Relaxed structures: amorphous Si50Al39Y11 oxide

A learned potential made each cell by melting and quenching, and DFT then relaxed it at 0 K.

A cell of the glass, with its volume free (Al14O63Si18Y4), relaxed in r2SCAN+rVV10:
99
Lattice="11.02 0 0 0 11.02 0 0 0 11.02" pbc="T T T"
O 9.438 9.519 0.05
O 0.29 2.598 0.272
O 5.698 0.86 0.389
O 0.891 8.531 0.426
Al 3.273 5.006 0.517
O 5.8 9.14 0.488
Al 6.329 4.734 0.608
O 1.357 5.13 0.639
O 3.381 6.892 0.613
O 4.745 3.799 0.662
O 9.763 5.036 0.814
O 3.125 1.594 0.891
Si 10.717 9.414 1.005
O 0.267 0.013 1.122
Al 2.092 0.278 1.421
Al 2.203 7.967 1.423
O 2.824 9.663 1.79
O 7.765 7.891 2.012
Al 6.474 9.016 2.158
O 2.923 4.595 2.305
O 6.731 4.787 2.296
Si 1.489 5.368 2.295
O 10.242 8.865 2.443
Al 9.658 4.896 2.493
O 7.099 10.631 2.551
O 1.601 6.929 2.691
Si 8.998 7.963 3
O 4.641 0.517 3.132
O 1.88 0.848 3.084
O 6.455 2.279 3.051
Y 3.583 2.612 3.069
O 0.338 4.702 3.226
O 5.147 8.75 3.235
Al 3.927 9.914 3.18
Si 6.265 0.69 3.366
Si 7.219 3.715 3.396
O 8.821 3.666 3.369
O 9.474 6.457 3.43
O 8.56 8.705 4.383
O 4.171 3.986 4.591
Si 1.919 0.47 4.666
O 2.893 10.056 4.659
O 6.79 4.06 4.94
O 6.435 0.515 4.994
O 2.757 1.824 5.117
Y 10.784 5.855 5.197
O 0.705 0.126 5.594
Si 5.336 4.132 5.637
O 6.85 7.223 5.812
Si 7.982 8.36 5.822
O 1.152 7.136 6.046
O 4.207 7.648 6.092
Al 3.402 9.15 6.121
Si 6.208 10.746 6.359
O 7.364 9.655 6.558
Al 3.202 2.519 6.684
O 5.033 2.855 6.692
O 5.281 5.351 6.684
Si 5.501 6.937 6.686
O 9.28 7.862 6.692
O 4.689 10.198 6.679
O 10.455 4.65 6.853
O 2.611 4.038 7.3
O 2.184 9.116 7.425
Si 1.459 7.635 7.526
O 2.94 1.004 7.586
O 6.14 0.668 7.666
Y 0.812 0.223 7.77
O 0.203 2.24 7.8
Al 6.031 2.354 8.081
Si 10.819 3.732 8.093
O 7.662 2.734 8.233
Al 4.392 0.322 8.285
O 2.463 6.613 8.328
O 5.812 7.354 8.264
Si 9.619 8.262 8.253
O 7.776 5.267 8.512
O 0.127 7.785 8.458
O 9.661 9.928 8.467
Si 2.429 4.972 8.588
O 0.899 4.547 9.123
O 4.738 1.976 9.234
O 8.491 7.772 9.246
Si 8.094 3.888 9.253
Al 7.177 6.65 9.262
O 9.745 3.806 9.389
O 4.693 10.144 9.551
O 3.45 4.823 9.792
O 7.34 10.508 9.827
O 1.232 0.417 9.922
Si 8.933 10.474 9.873
Y 4.579 7.769 10.112
O 9.605 0.9 10.153
Si 5.922 10.518 10.633
O 7.337 3.721 10.652
O 6.162 6.285 10.688
Si 0.078 1.12 10.78
Al 10.967 4.278 10.849
Al 4.55 2.124 10.996

A cell of the glass, with its volume free (Al14O63Si18Y4), relaxed in r2SCAN+rVV10:
99
Lattice="10.8468 0 0 0 10.8468 0 0 0 10.8468" pbc="T T T"
O 5.834 2.984 0.042
Al 5.342 4.744 0.254
O 9.659 4.535 0.397
O 4.359 0.245 0.485
O 9.651 9.824 0.503
O 1.399 5.218 0.739
Al 4.92 1.774 1.085
O 8.091 2.591 1.228
O 7.366 7.656 1.174
Y 6.04 9.775 1.372
O 3.734 2.864 1.581
O 5.147 5.557 1.71
Al 9.264 3.818 2.014
Si 9.506 9.797 2.09
O 6.067 1.1 2.195
Si 1.22 5.201 2.399
O 8.077 10.491 2.424
O 1.601 1.687 2.488
Al 7.741 1.398 2.624
O 9.533 8.241 2.576
O 4.65 8.825 2.56
O 10.777 4.328 2.716
O 8.211 5.078 2.794
Al 8.115 6.995 2.779
O 10.669 10.602 2.821
Si 2.776 2.765 2.851
O 1.168 6.7 2.935
O 2.282 9.864 2.886
O 9.433 2.175 3.057
O 2.452 4.369 3.141
Si 1.291 0.26 3.246
Y 4.798 5.864 3.705
Si 3.551 9.169 3.688
Al 10.762 7.558 3.759
O 6.791 7.307 3.871
O 3.484 2.182 4.181
O 9.426 6.646 4.345
O 7.571 1.928 4.44
O 5.697 3.902 4.508
Al 8.727 5.126 4.528
O 3.312 7.871 4.627
Si 9.245 2.263 4.666
O 4.091 10.382 4.656
O 1.452 0.61 4.798
O 0.377 8.635 4.979
Si 3.895 1.015 5.215
O 9.455 3.735 5.225
Si 6.324 2.686 5.285
Al 6.725 7.202 5.629
O 9.844 1.223 5.716
O 5.374 1.482 5.72
O 7.444 5.491 5.7
O 5.103 6.618 5.794
Al 0.723 0.79 6.342
Al 3.685 7.467 6.449
Si 0.565 8.627 6.558
O 3.102 1.048 6.666
O 7.204 3.098 6.681
O 7.61 7.892 6.916
O 2.023 8.026 7.006
Si 7.168 4.694 7.086
O 0.421 10.12 7.119
O 10.469 7.521 7.395
O 4.659 8.486 7.557
O 7.617 0.262 7.75
O 0.589 1.935 7.684
O 3.275 5.974 7.658
O 3.745 3.307 7.847
Y 9.157 1.684 7.868
O 5.806 4.955 7.873
O 8.454 5.269 7.936
Al 8.815 7.166 7.852
Si 3.755 1.71 8.017
Si 4.222 4.818 8.292
O 5.204 1.162 8.46
Si 6.505 0.284 8.859
Y 1.456 6.982 8.874
Si 4.914 8.576 9.105
O 2.773 1.114 9.194
O 10.823 5.295 9.291
O 10.274 0.479 9.4
Al 0.981 1.495 9.386
O 8.259 3.192 9.453
O 6.016 9.736 9.533
O 8.503 7.043 9.646
Al 8.772 5.013 9.711
O 0.459 8.625 9.727
O 4.128 4.931 9.885
O 5.715 7.38 9.914
O 3.498 8.932 9.855
O 7.177 0.927 10.246
Si 10.824 10.036 10.263
O 0.76 2.909 10.356
Al 3.022 10.548 10.384
Si 7.384 2.488 10.621
Si 0.361 4.416 10.616
O 7.078 5.304 10.6
Si 7.137 6.954 10.577
O 1.336 10.834 10.789

A cell of the glass, with its volume free (Al14O63Si18Y4), relaxed in r2SCAN+rVV10:
99
Lattice="10.7206 0 0 0 10.7206 0 0 0 10.7206" pbc="T T T"
O 1.645 10.354 0.027
O 4.788 5.215 0.125
O 10.357 1.25 0.352
O 7.414 6.548 0.362
O 1.748 5.414 0.453
O 10.506 7.354 0.725
Si 8.308 5.266 0.789
Si 5.514 3.897 0.878
Al 2.463 9.041 0.877
O 7.04 4.305 1.364
Si 9.976 0.683 1.798
O 3.947 8.872 1.794
O 9.991 9.786 1.901
O 9.308 5.134 2.029
Si 10.419 8.175 2.13
O 8.49 1.059 2.294
O 1.418 8.483 2.262
O 4.92 3.786 2.363
O 8.799 7.926 2.687
O 2.831 1.931 2.785
O 5.719 10.714 2.816
O 0.189 1.251 2.983
Si 4.713 9.44 3.073
Y 7.74 9.841 3.125
Al 6.424 4.504 3.269
Al 9.145 6.272 3.303
O 0.046 6.96 3.462
Si 1.526 1.948 3.661
Y 4.802 1.896 3.689
Al 1.704 7.438 3.717
O 5.839 8.39 3.733
O 7.541 5.855 3.773
O 6.863 2.949 3.876
O 0.848 3.33 4.144
O 5.272 5.641 4.139
O 3.57 10.031 4.057
Y 8.922 2.262 4.176
O 2.803 6.246 4.192
Al 6.421 6.95 4.605
O 1.6 8.708 4.937
O 8.396 0.181 4.952
O 1.801 0.898 4.983
Si 3.874 5.366 4.96
O 3.773 3.778 5.224
Si 2.474 10.093 5.312
O 9.119 4.211 5.418
Al 0.198 3.821 5.702
O 4.438 1.332 5.8
O 7.27 7.409 6.034
O 10.371 2.146 6.115
O 7.606 2.215 6.286
O 0.976 5.208 6.291
O 9.769 8.105 6.312
Si 7.722 0.588 6.388
O 4.403 6.093 6.404
O 6.29 10.601 6.414
O 6.744 4.716 6.544
Al 0.679 8.534 6.502
O 3.586 9.759 6.517
Si 8.067 3.767 6.633
O 1.159 10.192 6.738
Al 0.912 1.186 6.773
Al 3.848 2.711 6.753
Si 4.775 0.116 7.025
Si 8.515 7.431 7.071
O 2.124 2.498 7.168
Si 5.423 5.16 7.387
O 1.764 7.542 7.389
O 8.526 0.173 7.725
O 8.956 6 7.702
O 4.694 3.819 7.824
Al 1.362 5.841 7.834
O 4.334 1.308 8.133
O 8.759 3.647 8.065
Y 3.715 7.764 8.217
O 5.094 9.634 8.285
O 8.101 8.34 8.362
O 5.708 6.26 8.54
O 0.434 4.127 8.613
O 0.723 1.2 8.745
O 2.893 5.64 8.721
Al 1.504 2.794 8.804
Si 9.654 4.898 8.752
Si 8.428 9.804 8.933
O 0.187 6.372 9.155
O 9.917 9.864 9.598
Al 4.28 1.712 9.848
O 2.872 2.967 9.933
Si 5.568 9.745 9.851
Si 0.352 0.223 10.01
O 7.179 10.108 9.966
O 9.079 4.718 10.244
Al 3.075 4.784 10.228
Al 5.918 6.611 10.245
O 2.219 7.821 10.313
O 5.214 8.197 10.258
O 4.611 0.116 10.543
O 5.488 2.67 10.625
Si 0.995 6.713 10.551

A cell of the glass, with its volume free (Al14O63Si18Y4), relaxed in r2SCAN+rVV10:
99
Lattice="10.9563 0 0 0 10.9563 0 0 0 10.9563" pbc="T T T"
O 9.259 1.855 0.164
Si 3.412 1.496 0.309
O 3.967 8.81 0.429
O 9.243 10.197 0.479
Al 0.63 5.141 0.845
O 7.764 5.484 0.867
O 4.793 1.118 0.984
O 6.36 3.191 1.045
Si 9.103 8.638 0.951
O 7.18 0.611 1.108
Si 8.801 0.662 1.115
O 2.247 1.679 1.398
O 3.359 6.532 1.397
O 0.515 3.574 1.632
O 10.547 8.331 1.614
Si 6.134 1.68 1.65
Si 3.923 7.993 1.847
O 7.947 8.47 2.032
Al 6.865 4.657 2.114
Si 1.753 2.838 2.415
O 0.591 5.911 2.447
O 5.266 8.058 2.649
O 9.155 0.927 2.701
O 3.044 3.754 2.786
O 2.692 8.496 2.823
O 5.378 5.008 2.904
Al 10.866 9.047 3.131
O 3.889 10.797 3.141
O 6.051 1.759 3.248
O 1.122 10.418 3.231
Al 6.802 8.431 3.307
O 8.015 4.412 3.457
Y 10.403 4.267 3.628
Si 2.634 9.936 3.591
Si 3.997 4.797 3.678
O 0.946 2.447 3.774
Al 1.5 6.565 3.823
Al 5.346 0.331 3.934
O 6.727 10.17 3.881
O 3.152 6.118 4.017
Al 8.303 10.942 4.017
O 9.636 9.804 4.099
O 0.6 7.997 4.359
Y 10.884 0.727 4.655
O 7.228 7.466 4.67
O 4.334 4.116 5.145
O 0.785 5.418 5.12
Al 7.814 4.221 5.205
O 2.682 9.935 5.249
O 8.685 0.992 5.394
O 9.474 3.612 5.439
O 4.847 0.544 5.595
Al 10.915 8.294 6.023
Si 7.854 7.206 6.119
O 9.414 7.505 6.212
Si 3.905 10.325 6.244
O 7.685 5.553 6.398
O 7.161 3.075 6.459
O 10.94 10.003 6.51
Al 9.065 2.31 6.562
O 4.766 9.025 6.617
O 10.844 1.607 6.709
Si 4.125 4.404 6.727
Si 1.178 5.785 6.683
O 1.142 7.356 6.9
O 2.676 5.155 7.067
O 7.1 8.039 7.301
Y 5.674 1.667 7.478
O 3.793 2.967 7.471
O 5.368 5.083 7.461
O 3.418 0.169 7.594
Si 10.759 0.218 7.601
Si 5.992 9.118 7.744
O 0.333 4.97 7.827
Al 7.022 4.483 7.888
O 6.396 10.668 7.868
O 9.004 3.076 8.233
O 9.472 0.453 8.523
O 1.035 0.22 8.651
Y 2.079 3.622 8.832
Al 10.021 4.436 8.924
Si 2.515 10.655 8.874
O 6.357 3.187 9.042
O 2.687 9.089 9.032
O 8.313 5.356 9.116
O 5.338 8.631 9.156
Al 9.707 1.91 9.478
O 0.156 3.017 9.516
O 3.431 6.832 9.689
Si 3.906 8.361 9.82
O 3.011 0.367 10.225
O 3.768 2.791 10.33
Al 5.433 3.537 10.454
O 10.213 5.344 10.639
Si 8.651 6.018 10.615
O 8.831 7.624 10.639
O 2.077 4.965 10.749
O 4.901 5.105 10.808
Si 3.488 5.808 10.927

A cell of the glass, with its volume free (Al14O63Si18Y4), relaxed in r2SCAN+rVV10:
99
Lattice="10.7091 0 0 0 10.7091 0 0 0 10.7091" pbc="T T T"
O 8.303 2.415 0.111
Si 6.867 3.101 0.232
O 7.498 7.176 0.282
O 10.389 0.714 0.696
Al 9.288 7.897 0.694
O 4.57 0.167 0.844
O 10.502 6.544 0.788
O 2.521 9.213 0.903
Al 1.373 7.694 1.05
Si 1.092 10.275 0.954
O 5.098 8.308 1.105
O 0.121 8.992 1.253
Al 9.339 1.99 1.406
Si 4.09 9.495 1.496
Y 2.115 3.065 1.636
O 6.259 3.033 1.73
Al 6.539 7.647 1.776
O 10.52 3.134 1.984
O 1.645 0.507 2.213
O 8.246 8.511 2.154
O 6.471 6.075 2.482
O 1.891 7.153 2.616
O 8.44 1.37 2.68
O 3.859 2.9 2.826
O 8.587 4.462 2.815
O 1.224 4.686 2.994
Si 5.404 2.777 3.078
O 3.889 9.549 3.076
Si 10.225 4.284 3.174
Si 7.199 5.036 3.404
Si 1.242 6.179 3.673
O 6.362 8.49 3.675
Si 7.926 8.896 3.727
Si 1.586 0.121 3.836
O 6.029 1.436 3.785
O 10.267 6.05 3.833
Si 7.634 1.228 4.019
O 6.035 4.028 4.047
O 0.906 9.463 4.311
O 0.38 1.152 4.394
Al 4.775 8.915 4.391
O 8.024 10.368 4.419
O 2.919 0.653 4.536
O 10.219 3.613 4.66
O 8.942 8.179 4.752
O 7.536 5.666 4.921
O 4.096 7.452 4.963
Al 9.114 6.494 5.137
O 1.809 6.241 5.192
O 8.192 2.029 5.27
Si 0.515 2.519 5.314
O 1.989 3.091 5.346
O 4.924 10.125 5.729
Y 10.122 10.103 5.743
O 4.043 4.892 5.797
Si 3.306 6.379 5.808
Al 5.922 5.054 5.902
Si 3.617 0.455 5.984
O 4.204 1.93 6.416
Al 3.146 3.446 6.631
O 10.666 1.99 6.748
O 9.67 6.231 6.709
Al 7.809 2.687 6.811
O 5.834 6.567 6.835
O 6.383 3.712 6.899
O 2.561 10.437 6.95
O 8.307 9.363 7.344
O 3.276 6.773 7.441
O 9.03 3.778 7.573
O 0.173 9.061 7.602
Y 6.202 10.099 7.625
O 6.956 1.422 7.651
O 1.764 3.748 7.84
Al 5.391 2.348 7.965
Al 0.075 3.263 8.036
Si 9.199 5.394 7.968
Si 4.868 7.028 8.032
O 4.11 3.591 8.256
O 4.706 8.602 8.362
Si 9.494 9.323 8.447
Y 2.331 8.955 8.489
O 4.695 0.666 8.638
O 7.948 6.085 8.66
O 9.593 0.23 8.84
O 10.476 5.096 8.93
Al 2.726 3.589 9.35
O 5.413 6.328 9.404
O 0.262 2.404 9.53
Si 10.69 0.881 9.782
O 9.333 8.502 9.776
O 5.784 2.444 9.946
Si 6.936 6.075 9.921
O 1.702 7.309 10.014
O 1.308 10.582 9.98
Al 0.766 5.807 10.175
Al 4.463 1.263 10.254
O 3.031 2.253 10.479
O 1.954 4.583 10.608
O 7.022 4.655 10.608

A cell of the glass, with its volume free (Al14O63Si18Y4), relaxed in r2SCAN+rVV10:
99
Lattice="10.8393 0 0 0 10.8393 0 0 0 10.8393" pbc="T T T"
Y 5.657 7.782 0.08
O 4.048 6.116 0.237
O 7.427 6.256 0.218
Al 0.4 4.921 0.35
O 4.525 10.019 0.386
O 0.569 0.869 0.6
O 7.35 3.415 0.67
O 1.971 4.102 0.784
O 7.041 0.097 1.158
O 10.19 6.053 1.236
Al 6.896 5.068 1.35
O 3.476 1.601 1.485
O 9.989 2.886 1.574
Al 3.982 0.003 1.854
Si 10.832 1.541 1.911
O 5.951 8.425 2.033
Al 2.692 2.971 2.082
Al 8.386 3.103 2.169
O 5.597 5.361 2.362
O 8.407 7.616 2.412
O 2.864 9.612 2.445
O 8.309 4.895 2.568
Si 9.298 6.284 2.605
Si 6.914 0.441 2.702
O 9.977 0.494 2.808
O 1.189 2.186 2.873
O 7.557 1.884 3.037
O 3.314 4.259 3.023
O 3.513 6.944 3.023
Si 7.127 8.415 3.089
O 5.289 0.497 3.151
Si 4.266 5.522 3.26
Si 2.878 8.376 3.463
O 7.524 9.983 3.484
O 10.145 6.517 3.959
O 1.415 8.027 4.077
O 6.729 7.674 4.444
O 9.927 9.18 4.428
Si 10.051 10.785 4.356
O 3.007 1.755 4.453
Al 4.668 1.377 4.607
Si 1.425 1.817 4.555
Si 10.8 7.833 4.742
O 3.808 8.942 4.662
O 0.737 0.352 4.797
O 4.732 5.437 4.857
O 5.525 2.839 4.981
O 8.974 0.736 5.283
O 0.577 2.912 5.333
Si 5.4 4.245 5.709
O 4.595 0.244 6.01
Al 6.646 8.336 5.988
Si 3.883 9.618 6.087
O 10.77 7.643 6.345
O 7.51 9.732 6.432
O 6.728 4.813 6.478
Si 7.996 0.434 6.561
O 5.012 8.537 6.758
O 2.526 9.655 6.933
O 6.82 1.412 6.955
O 4.401 3.898 7.022
O 7.583 7.29 7.037
Al 0.718 3.052 7.08
O 2.06 1.827 7.265
O 10.168 4.577 7.308
O 1.76 4.433 7.375
Si 7.045 5.89 7.651
O 3.154 6.349 7.653
O 9.026 0.169 7.813
Si 3.249 4.72 7.835
Al 2.028 0.236 7.877
Y 4.9 1.699 7.923
Y 0.633 6.337 7.894
Al 4.456 7.42 8.015
Y 8.85 8.801 8.231
O 10.396 2.556 8.485
O 5.723 6.324 8.488
Si 9.356 3.965 8.575
O 8.227 5.453 8.649
O 7.954 3.159 8.819
O 0.592 0.06 8.853
O 3.482 0.192 8.959
Al 9.896 0.97 9.08
O 9.967 7.261 9.278
O 4.175 8.466 9.322
O 3.472 4.212 9.363
O 5.86 1.946 9.786
O 7.276 9.065 9.779
Si 3.502 9.774 10.017
Si 7.321 2.434 10.112
O 9.909 4.567 10.068
O 1.483 5.845 10.069
Al 8.959 6.163 10.194
O 8.479 1.244 10.254
O 9.695 9.926 10.343
O 2.024 9.332 10.473
Al 0.579 10.229 10.512
Si 2.901 5.164 10.587
Al 8.015 10.352 10.726
